Relaxed structures: CdPb5Se6

In CdPb5Se6, every Cd atom was replaced by Zn or Ge. Each began in the structure of CdPb5Se6, and the atoms and the lattice relaxed within its symmetry.

ZnPb5Se6 (C2/m), unstable to distortion according to a learned potential, relaxed in r2SCAN:
{"group": "C2/m", "cell": {"a": 7.46, "b": 12.711, "c": 7.47, "beta": 109.66}, "sites": [["Pb", "2d", 0, 0.5, 0.5], ["Pb", "4g", 0, 0.3308, 0], ["Pb", "4h", 0, 0.1644, 0.5], ["Se", "4i", 0.2323, 0, 0.747], ["Se", "8j", 0.2213, 0.1488, 0.2221], ["Zn", "2a", 0, 0, 0]]}

Pb5GeSe6 (C2/m), unstable to distortion according to a learned potential, relaxed in PBEsol:
{"group": "C2/m", "cell": {"a": 7.38, "b": 12.758, "c": 7.369, "beta": 109.45}, "sites": [["Ge", "2a", 0, 0, 0], ["Pb", "2d", 0, 0.5, 0.5], ["Pb", "4g", 0, 0.3337, 0], ["Pb", "4h", 0, 0.1698, 0.5], ["Se", "4i", 0.2347, 0, 0.7545], ["Se", "8j", 0.237, 0.1581, 0.2378]]}

ZnPb5Se6 (C2/m), held on the lattice of CdPb5Se6, relaxed in r2SCAN:
{"group": "C2/m", "cell": {"a": 7.486, "b": 12.903, "c": 7.492, "beta": 109.58}, "sites": [["Pb", "2d", 0, 0.5, 0.5], ["Pb", "4g", 0, 0.3287, 0], ["Pb", "4h", 0, 0.1612, 0.5], ["Se", "4i", 0.2333, 0, 0.7473], ["Se", "8j", 0.2207, 0.148, 0.2212], ["Zn", "2a", 0, 0, 0]]}

ZnPb5Se6 (C2/m), held on the lattice of CdPb5Se6, relaxed in PBEsol:
{"group": "C2/m", "cell": {"a": 7.386, "b": 12.756, "c": 7.403, "beta": 109.56}, "sites": [["Pb", "2d", 0, 0.5, 0.5], ["Pb", "4g", 0, 0.3319, 0], ["Pb", "4h", 0, 0.1662, 0.5], ["Se", "4i", 0.23, 0, 0.7523], ["Se", "8j", 0.2228, 0.1492, 0.224], ["Zn", "2a", 0, 0, 0]]}
